Relaxed structures: P63/mmc LaSeF(10-10) on F-43m AlAs(110)

4 cells of LaSeF(10-10) on 6 of AlAs(110), with [0001] along [1-10]; the film is strained by +1.1% and −2.2% in the plane and +0.2% along its normal. The learned potential PET-MAD placed the film on the substrate, for up to three pairs of terminations. DFT then relaxed up to 6 Å on each side of the interface, with the rest of the substrate held and the rest of the film rigid, and the same atoms of each slab alone.

The interface (54 Al, 54 As, 40 F, 40 La and 40 Se atoms), relaxed in r2SCAN+rVV10:
228
Lattice="8.0146 0 0 0 17.0016 0 0 0 50.4" pbc="T T F"
As 2 4.08 6.652
As 6.007 4.08 6.652
As 2 9.747 6.652
As 6.007 9.747 6.652
As 2 15.415 6.652
As 6.007 15.415 6.652
Al 4.004 5.238 7.331
Al 8.011 5.238 7.331
Al 4.004 10.905 7.331
Al 8.011 10.905 7.331
Al 4.004 16.573 7.331
Al 8.011 16.573 7.331
Al 2.004 2.849 8.774
Al 6.012 2.849 8.774
Al 2.004 8.516 8.774
Al 6.012 8.516 8.774
Al 2.004 14.183 8.774
Al 6.012 14.183 8.774
As -0.001 1.425 8.887
As 4.007 1.425 8.887
As -0.001 7.093 8.887
As 4.007 7.093 8.887
As -0.001 12.76 8.887
As 4.007 12.76 8.887
As 2.005 4.222 10.85
As 6.012 4.222 10.85
Al 0.002 5.652 10.89
Al 4.009 5.652 10.89
As 2.005 9.889 10.85
As 6.012 9.889 10.85
Al 0.002 11.32 10.89
Al 4.009 11.32 10.89
As 2.005 15.556 10.85
As 6.012 15.556 10.85
Al 0.002 16.987 10.89
Al 4.009 16.987 10.89
As 0 1.417 12.873
As 4.007 1.417 12.873
Al 2.004 2.834 12.873
Al 6.011 2.834 12.873
As 0 7.084 12.873
As 4.007 7.084 12.873
Al 2.004 8.501 12.873
Al 6.011 8.501 12.873
As 0 12.751 12.873
As 4.007 12.751 12.873
Al 2.004 14.168 12.873
Al 6.011 14.168 12.873
Al 0 0 14.877
Al 4.007 0 14.877
As 2.004 4.25 14.877
As 6.011 4.25 14.877
Al 0 5.667 14.877
Al 4.007 5.667 14.877
As 2.004 9.918 14.877
As 6.011 9.918 14.877
Al 0 11.334 14.877
Al 4.007 11.334 14.877
As 2.004 15.585 14.877
As 6.011 15.585 14.877
As 0 1.417 16.88
As 4.007 1.417 16.88
Al 2.004 2.834 16.88
Al 6.011 2.834 16.88
As 0 7.084 16.88
As 4.007 7.084 16.88
Al 2.004 8.501 16.88
Al 6.011 8.501 16.88
As 0 12.751 16.88
As 4.007 12.751 16.88
Al 2.004 14.168 16.88
Al 6.011 14.168 16.88
Al 0.008 11.308 18.825
Al 4.01 11.309 18.83
Al 4.012 0.012 18.904
Al 8.004 0.023 18.897
As 2.001 4.207 18.917
As 6.015 4.209 18.944
Al 4.007 5.639 18.853
Al 0 5.657 18.881
As 2.001 9.904 18.887
As 6.017 9.925 18.855
As 1.997 15.581 18.913
As 6.016 15.583 18.882
As 4.019 7.17 20.756
As 0.02 12.705 20.828
As 4.063 12.714 20.8
As 7.974 7.18 20.851
Al 2.016 8.541 20.94
Al 5.979 8.607 20.921
Al 2.052 14.082 20.881
Al 6.048 14.152 20.889
As 4.016 1.357 20.973
As 7.982 1.424 20.962
Al 2.017 2.792 20.966
Al 5.945 2.888 21.071
Al 7.92 10.911 22.438
Al 0.001 16.476 22.418
Al 7.816 5.401 22.466
Al 3.972 5.75 22.692
Al 4.121 11.215 22.708
Al 4.177 16.623 22.725
As 1.945 4.387 22.811
As 2.061 15.282 23.01
As 5.987 9.708 23.118
As 2.025 9.904 23.052
As 6.119 15.202 23.066
As 5.86 4.224 23.177
F 3.592 6.94 23.935
F 3.977 12.347 24.04
F 4.189 0.333 24.301
F 1.985 1.693 24.484
La 2.179 3.656 25.715
La 2.362 8.099 25.666
La 2.27 12.475 25.682
La 2.298 16.782 25.725
Se 0.252 6.042 26.529
Se 0.267 10.308 26.654
Se 4.248 10.257 26.714
Se 0.245 14.522 26.705
Se 4.249 5.963 26.827
Se 4.254 14.532 26.752
Se 0.134 1.742 26.884
Se 4.251 1.829 26.968
La 6.243 3.905 28.029
F 2.213 8.147 28.034
La 6.284 8.147 27.971
F 2.27 12.399 28.031
La 6.273 12.401 27.981
La 6.237 16.644 28.044
F 2.129 3.906 28.098
F 2.23 16.657 28.097
La 2.233 6.024 29.218
F 6.342 6.046 29.181
La 2.247 10.272 29.21
F 6.27 10.27 29.165
La 2.245 14.526 29.223
F 6.265 14.509 29.205
La 2.212 1.783 29.279
F 6.244 1.774 29.285
Se 0.23 8.166 30.435
Se 4.273 8.151 30.415
Se 0.231 12.39 30.429
Se 4.269 12.389 30.43
Se 0.214 3.917 30.483
Se 4.257 3.934 30.452
Se 0.219 16.632 30.466
Se 4.258 16.632 30.464
F 2.239 1.775 31.663
La 6.253 1.776 31.671
F 2.239 6.025 31.663
La 6.253 6.027 31.671
F 2.239 10.275 31.663
La 6.253 10.277 31.671
F 2.239 14.526 31.663
La 6.253 14.527 31.671
La 2.246 3.9 32.881
F 6.245 3.901 32.889
La 2.246 8.151 32.881
F 6.245 8.152 32.889
La 2.246 12.401 32.881
F 6.245 12.402 32.889
La 2.246 16.651 32.881
F 6.245 16.652 32.889
Se 0.243 1.777 34.103
Se 4.25 1.778 34.102
Se 0.243 6.027 34.103
Se 4.25 6.028 34.102
Se 0.243 10.277 34.103
Se 4.25 10.278 34.102
Se 0.243 14.528 34.103
Se 4.25 14.529 34.102
F 2.239 3.9 35.314
La 6.253 3.901 35.321
F 2.239 8.15 35.314
La 6.253 8.152 35.321
F 2.239 12.4 35.314
La 6.253 12.402 35.321
F 2.239 16.651 35.314
La 6.253 16.652 35.321
La 2.246 1.775 36.531
F 6.245 1.776 36.539
La 2.246 6.026 36.531
F 6.245 6.026 36.539
La 2.246 10.276 36.531
F 6.245 10.277 36.539
La 2.246 14.526 36.531
F 6.245 14.527 36.539
Se 0.24 3.901 37.752
Se 4.241 3.901 37.751
Se 0.24 8.151 37.752
Se 4.241 8.152 37.751
Se 0.24 12.402 37.752
Se 4.241 12.402 37.751
Se 0.24 16.652 37.752
Se 4.241 16.652 37.751
F 2.243 1.775 38.938
F 2.243 6.026 38.938
F 2.243 10.276 38.938
F 2.243 14.527 38.938
La 6.249 1.779 38.987
La 6.249 6.029 38.987
La 6.249 10.28 38.987
La 6.249 14.53 38.987
La 2.242 3.902 40.173
F 6.244 3.903 40.198
La 2.242 8.152 40.173
F 6.244 8.154 40.198
La 2.242 12.403 40.173
F 6.244 12.404 40.198
La 2.242 16.653 40.173
F 6.244 16.654 40.198
Se 0.275 1.778 41.39
Se 4.199 1.778 41.396
Se 0.275 6.028 41.39
Se 4.199 6.029 41.396
Se 0.275 10.279 41.39
Se 4.199 10.279 41.396
Se 0.275 14.529 41.39
Se 4.199 14.529 41.396
La 6.249 3.891 42.556
La 6.249 8.142 42.556
La 6.249 12.392 42.556
La 6.249 16.642 42.556
F 6.252 1.762 43.762
F 6.252 6.013 43.762
F 6.252 10.263 43.762
F 6.252 14.513 43.762

The strained slab of P63/mmc LaSeF(10-10) alone (40 F, 40 La and 40 Se atoms), relaxed in r2SCAN+rVV10:
120
Lattice="8.0146 0 0 0 17.0016 0 0 0 33.6" pbc="T T F"
F 2.248 1.751 7.128
F 2.249 6.025 7.131
F 2.249 10.23 7.132
F 2.248 14.495 7.123
La 2.248 8.141 8.343
La 2.248 16.646 8.347
La 2.248 3.898 8.352
La 2.248 12.386 8.351
Se 0.196 1.78 9.484
Se 4.296 1.78 9.487
Se 0.195 6.026 9.484
Se 4.298 6.026 9.487
Se 0.194 10.281 9.484
Se 4.298 10.281 9.489
Se 0.196 14.53 9.482
Se 4.295 14.529 9.486
F 2.245 3.903 10.699
La 6.256 3.905 10.745
F 2.245 8.152 10.7
La 6.256 8.156 10.743
F 2.244 12.403 10.699
La 6.256 12.406 10.745
F 2.245 16.655 10.7
La 6.256 16.656 10.744
La 2.248 1.778 11.919
La 2.248 6.03 11.919
La 2.248 10.277 11.919
La 2.248 14.53 11.918
F 6.255 1.78 11.966
F 6.255 6.03 11.966
F 6.256 10.281 11.966
F 6.255 14.531 11.965
Se 0.244 3.905 13.15
Se 4.25 3.905 13.148
Se 4.252 8.155 13.149
Se 0.244 12.406 13.149
Se 4.25 12.405 13.147
Se 4.252 16.655 13.149
Se 0.242 8.155 13.151
Se 0.242 16.656 13.151
F 2.244 1.779 14.368
La 6.258 1.781 14.376
F 2.244 6.029 14.368
La 6.258 6.031 14.376
F 2.244 10.28 14.368
La 6.258 10.281 14.376
F 2.244 14.53 14.368
La 6.258 14.532 14.376
La 2.25 3.905 15.586
F 6.249 3.906 15.593
La 2.25 8.155 15.586
F 6.249 8.156 15.593
La 2.25 12.405 15.586
F 6.249 12.406 15.593
La 2.25 16.656 15.586
F 6.249 16.657 15.593
Se 0.248 1.781 16.808
Se 4.254 1.782 16.806
Se 0.248 6.032 16.808
Se 4.254 6.033 16.806
Se 0.248 10.282 16.808
Se 4.254 10.283 16.806
Se 0.248 14.532 16.808
Se 4.254 14.533 16.806
F 2.244 3.904 18.019
La 6.258 3.906 18.026
F 2.244 8.155 18.019
La 6.258 8.156 18.026
F 2.244 12.405 18.019
La 6.258 12.407 18.026
F 2.244 16.655 18.019
La 6.258 16.657 18.026
La 2.25 1.78 19.236
F 6.249 1.781 19.244
La 2.25 6.03 19.236
F 6.249 6.031 19.244
La 2.25 10.28 19.236
F 6.249 10.281 19.244
La 2.25 14.531 19.236
F 6.249 14.532 19.244
Se 0.245 3.905 20.457
Se 4.245 3.906 20.456
Se 0.245 8.156 20.457
Se 4.245 8.156 20.456
Se 0.245 12.406 20.457
Se 4.245 12.406 20.456
Se 0.245 16.656 20.457
Se 4.245 16.657 20.456
F 2.247 1.78 21.643
F 2.247 6.03 21.643
F 2.247 10.281 21.643
F 2.247 14.531 21.643
La 6.254 1.784 21.692
La 6.254 6.034 21.692
La 6.254 10.284 21.692
La 6.254 14.535 21.692
La 2.246 3.907 22.878
F 6.248 3.908 22.903
La 2.246 8.157 22.878
F 6.248 8.158 22.903
La 2.246 12.407 22.878
F 6.248 12.409 22.903
La 2.246 16.658 22.878
F 6.248 16.659 22.903
Se 0.28 1.782 24.095
Se 4.203 1.783 24.101
Se 0.28 6.033 24.095
Se 4.203 6.033 24.101
Se 0.28 10.283 24.095
Se 4.203 10.284 24.101
Se 0.28 14.534 24.095
Se 4.203 14.534 24.101
La 6.253 3.896 25.261
La 6.253 8.146 25.261
La 6.253 12.396 25.261
La 6.253 16.647 25.261
F 6.256 1.767 26.467
F 6.256 6.017 26.467
F 6.256 10.268 26.467
F 6.256 14.518 26.467
